Hf6MnVN2 (Amm2)

Hf6MnVN2 was built from Hf3MnN (Cmcm; itself a constructed crystal) by replacing 50% of the Mn by V in an ordered pattern.

Method
Structure relaxed by r2SCAN in a DFT program. Relaxed separately: the hybrid HSE06 and PBEsol.

Computing times, on virtual CPUs of a shared Intel Xeon server
Method | k-points | One run
r2SCAN | 9×9×4 | 1.9 min on 8 CPUs
PBEsol | 9×9×4 | 2.4 min on 4 CPUs
r2SCAN+rVV10 | 9×9×4 | 2.1 min on 4 CPUs
HSE06 | 9×9×4 | 4.9 min on 16 CPUs
PBEsol+DMFT (w2dynamics) | 12×12×4 | not given
One run is the wall time to compute the 10-atom cell from scratch, at fixed geometry with those k-points, plus any analysis of its bands, orbitals and charges, which differs between methods. DMFT's k-points and times are for primitive cells, which can have fewer atoms, and one run covers its bands and all the iterations of its loop.

r2SCAN tends to overstate a metal's moments. The formation energy's elemental references include antiferromagnetic fcc Mn. HSE06 tends to make a metal's bands too wide and its moments too large, so a GGA is often nearer to measurement. Bulk Hf6MnVN2 was computed with parallel spins. At its relaxed geometry under PBEsol, the lower of two antiparallel starts ends within 15 meV per magnetic atom, so the true order is left open. That test may not hold for r2SCAN, which finds much larger moments.

Structure
The crystal is orthorhombic (Amm2). Its primitive cell in POSCAR format:
Hf6MnVN2
1.0
1.6188 -5.8067 0
1.6188 5.8067 0
0 0 8.8308
N V Mn Hf
2 1 1 6
Direct
0.0004 0.9996 0.9993
0.0004 0.9996 0.5007
0.2581 0.7419 0.25
0.7448 0.2552 0.75
0.9567 0.0433 0.25
0.0416 0.9584 0.75
0.6306 0.3694 0.045
0.3683 0.6317 0.9582
0.3683 0.6317 0.5418
0.6306 0.3694 0.455

Properties
Property | r2SCAN | HSE06 | PBEsol
Formation energy (eV/atom) | −0.807 | −0.771 | −0.748
Spin moment per atom (μB) | 0.57 | 0.63 | 0.17
Volume per atom (Å³) | 16.60 | 16.97 | 15.63
Bulk modulus (GPa) | 147 | n/a | 171

It has no band gap in r2SCAN. It has none in HSE06 either. Dynamical mean-field theory (PBEsol+DMFT in w2dynamics; U = 6.8 eV and J = 0.76 eV on Mn d; U = 5.8 eV and J = 0.64 eV on V d; a static U of 6 eV on N p) describes the paramagnet at 600 K. Such results depend on U and J, and some true Mott insulators stay metals. The paramagnet is a bad metal, in which d electrons of Mn scatter too strongly to form quasiparticles, so it has no mass enhancement. It has unscreened d moments of up to 2.8 μB.

Stability
At 0 K, PBEsol finds no imaginary vibration at the zone centre, though the machine-learned potential SevenNet-0 finds it unstable, with imaginary vibration in a supercell of 80 atoms (down to 99i cm⁻¹).